Relaxed structures from a DFT study of WSi2 (I4/mmm); C11b structure, in biaxial tension in (001)

They can include metastable forms, forms that only their symmetry keeps from distorting, and reference structures, such as a clean host or a free molecule. Many lattices were held, and may come from another functional.

The crystal (WSi2), relaxed in r2SCAN with its biaxial tensile strain held at 0.8% and its other strains free:
{"group": "I4/mmm", "cell": {"a": 3.236, "c": 7.78}, "sites": [["Si", "4e", 0, 0, 0.3351], ["W", "2a", 0, 0, 0]]}

The crystal (WSi2), relaxed in r2SCAN with its biaxial tensile strain held at 2% and its other strains free:
{"group": "I4/mmm", "cell": {"a": 3.275, "c": 7.753}, "sites": [["Si", "4e", 0, 0, 0.3353], ["W", "2a", 0, 0, 0]]}

The crystal (WSi2), relaxed in r2SCAN with its biaxial tensile strain held at 4% and its other strains free:
{"group": "I4/mmm", "cell": {"a": 3.339, "c": 7.712}, "sites": [["Si", "4e", 0, 0, 0.3357], ["W", "2a", 0, 0, 0]]}

The crystal (WSi2), relaxed in r2SCAN with its biaxial tensile strain held at 6% and its other strains free:
{"group": "I4/mmm", "cell": {"a": 3.403, "c": 7.678}, "sites": [["Si", "4e", 0, 0, 0.336], ["W", "2a", 0, 0, 0]]}

The crystal (WSi2), relaxed in r2SCAN with its biaxial tensile strain held at 8% and its other strains free:
{"group": "I4/mmm", "cell": {"a": 3.467, "c": 7.645}, "sites": [["Si", "4e", 0, 0, 0.3363], ["W", "2a", 0, 0, 0]]}

The crystal (WSi2), relaxed in r2SCAN with its biaxial tensile strain held at 10% and its other strains free:
{"group": "I4/mmm", "cell": {"a": 3.532, "c": 7.615}, "sites": [["Si", "4e", 0, 0, 0.3366], ["W", "2a", 0, 0, 0]]}

The crystal (WSi2), relaxed in r2SCAN with its biaxial tensile strain held at 12% and its other strains free:
{"group": "I4/mmm", "cell": {"a": 3.596, "c": 7.585}, "sites": [["Si", "4e", 0, 0, 0.3369], ["W", "2a", 0, 0, 0]]}

The crystal (WSi2), relaxed in r2SCAN with its biaxial tensile strain held at 14% and its other strains free:
{"group": "I4/mmm", "cell": {"a": 3.66, "c": 7.556}, "sites": [["Si", "4e", 0, 0, 0.3372], ["W", "2a", 0, 0, 0]]}

The crystal (WSi2), relaxed in r2SCAN with its biaxial tensile strain held at 18% and its other strains free:
{"group": "I4/mmm", "cell": {"a": 3.789, "c": 7.439}, "sites": [["Si", "4e", 0, 0, 0.3384], ["W", "2a", 0, 0, 0]]}

The crystal (WSi2), relaxed in r2SCAN with its biaxial tensile strain held at 16% and its other strains free:
{"group": "I4/mmm", "cell": {"a": 3.724, "c": 7.504}, "sites": [["Si", "4e", 0, 0, 0.3377], ["W", "2a", 0, 0, 0]]}

The crystal (WSi2), relaxed in PBEsol with its biaxial tensile strain held at 0.8% and its other strains free:
{"group": "I4/mmm", "cell": {"a": 3.229, "c": 7.795}, "sites": [["Si", "4e", 0, 0, 0.3347], ["W", "2a", 0, 0, 0]]}

The crystal (WSi2), relaxed in PBEsol with its biaxial tensile strain held at 2% and its other strains free:
{"group": "I4/mmm", "cell": {"a": 3.267, "c": 7.766}, "sites": [["Si", "4e", 0, 0, 0.3349], ["W", "2a", 0, 0, 0]]}

The crystal (WSi2), relaxed in PBEsol with its biaxial tensile strain held at 4% and its other strains free:
{"group": "I4/mmm", "cell": {"a": 3.332, "c": 7.723}, "sites": [["Si", "4e", 0, 0, 0.3353], ["W", "2a", 0, 0, 0]]}

The crystal (WSi2), relaxed in PBEsol with its biaxial tensile strain held at 6% and its other strains free:
{"group": "I4/mmm", "cell": {"a": 3.396, "c": 7.688}, "sites": [["Si", "4e", 0, 0, 0.3355], ["W", "2a", 0, 0, 0]]}

The crystal (WSi2), relaxed in PBEsol with its biaxial tensile strain held at 8% and its other strains free:
{"group": "I4/mmm", "cell": {"a": 3.46, "c": 7.654}, "sites": [["Si", "4e", 0, 0, 0.3357], ["W", "2a", 0, 0, 0]]}

The crystal (WSi2), relaxed in PBEsol with its biaxial tensile strain held at 10% and its other strains free:
{"group": "I4/mmm", "cell": {"a": 3.524, "c": 7.623}, "sites": [["Si", "4e", 0, 0, 0.336], ["W", "2a", 0, 0, 0]]}

The crystal (WSi2), relaxed in PBEsol with its biaxial tensile strain held at 12% and its other strains free:
{"group": "I4/mmm", "cell": {"a": 3.588, "c": 7.592}, "sites": [["Si", "4e", 0, 0, 0.3362], ["W", "2a", 0, 0, 0]]}

The crystal (WSi2), relaxed in PBEsol with its biaxial tensile strain held at 14% and its other strains free:
{"group": "I4/mmm", "cell": {"a": 3.652, "c": 7.563}, "sites": [["Si", "4e", 0, 0, 0.3365], ["W", "2a", 0, 0, 0]]}

The crystal (WSi2), relaxed in PBEsol with its biaxial tensile strain held at 18% and its other strains free:
{"group": "I4/mmm", "cell": {"a": 3.78, "c": 7.451}, "sites": [["Si", "4e", 0, 0, 0.3375], ["W", "2a", 0, 0, 0]]}

The crystal (WSi2), relaxed in PBEsol with its biaxial tensile strain held at 16% and its other strains free:
{"group": "I4/mmm", "cell": {"a": 3.716, "c": 7.515}, "sites": [["Si", "4e", 0, 0, 0.3368], ["W", "2a", 0, 0, 0]]}

The crystal (WSi2), relaxed in RPBE with its biaxial tensile strain held at 0.8% and its other strains free:
{"group": "I4/mmm", "cell": {"a": 3.267, "c": 7.869}, "sites": [["Si", "4e", 0, 0, 0.3347], ["W", "2a", 0, 0, 0]]}

The crystal (WSi2), relaxed in RPBE with its biaxial tensile strain held at 2% and its other strains free:
{"group": "I4/mmm", "cell": {"a": 3.306, "c": 7.841}, "sites": [["Si", "4e", 0, 0, 0.335], ["W", "2a", 0, 0, 0]]}

The crystal (WSi2), relaxed in RPBE with its biaxial tensile strain held at 4% and its other strains free:
{"group": "I4/mmm", "cell": {"a": 3.371, "c": 7.8}, "sites": [["Si", "4e", 0, 0, 0.3353], ["W", "2a", 0, 0, 0]]}

The crystal (WSi2), relaxed in RPBE with its biaxial tensile strain held at 6% and its other strains free:
{"group": "I4/mmm", "cell": {"a": 3.435, "c": 7.765}, "sites": [["Si", "4e", 0, 0, 0.3356], ["W", "2a", 0, 0, 0]]}

The crystal (WSi2), relaxed in RPBE with its biaxial tensile strain held at 8% and its other strains free:
{"group": "I4/mmm", "cell": {"a": 3.5, "c": 7.731}, "sites": [["Si", "4e", 0, 0, 0.3359], ["W", "2a", 0, 0, 0]]}

The crystal (WSi2), relaxed in RPBE with its biaxial tensile strain held at 10% and its other strains free:
{"group": "I4/mmm", "cell": {"a": 3.565, "c": 7.7}, "sites": [["Si", "4e", 0, 0, 0.3362], ["W", "2a", 0, 0, 0]]}

The crystal (WSi2), relaxed in RPBE with its biaxial tensile strain held at 12% and its other strains free:
{"group": "I4/mmm", "cell": {"a": 3.63, "c": 7.67}, "sites": [["Si", "4e", 0, 0, 0.3366], ["W", "2a", 0, 0, 0]]}

The crystal (WSi2), relaxed in RPBE with its biaxial tensile strain held at 14% and its other strains free:
{"group": "I4/mmm", "cell": {"a": 3.695, "c": 7.639}, "sites": [["Si", "4e", 0, 0, 0.3368], ["W", "2a", 0, 0, 0]]}

The crystal (WSi2), relaxed in RPBE with its biaxial tensile strain held at 18% and its other strains free:
{"group": "I4/mmm", "cell": {"a": 3.824, "c": 7.524}, "sites": [["Si", "4e", 0, 0, 0.3379], ["W", "2a", 0, 0, 0]]}

The crystal (WSi2), relaxed in RPBE with its biaxial tensile strain held at 16% and its other strains free:
{"group": "I4/mmm", "cell": {"a": 3.759, "c": 7.59}, "sites": [["Si", "4e", 0, 0, 0.3372], ["W", "2a", 0, 0, 0]]}
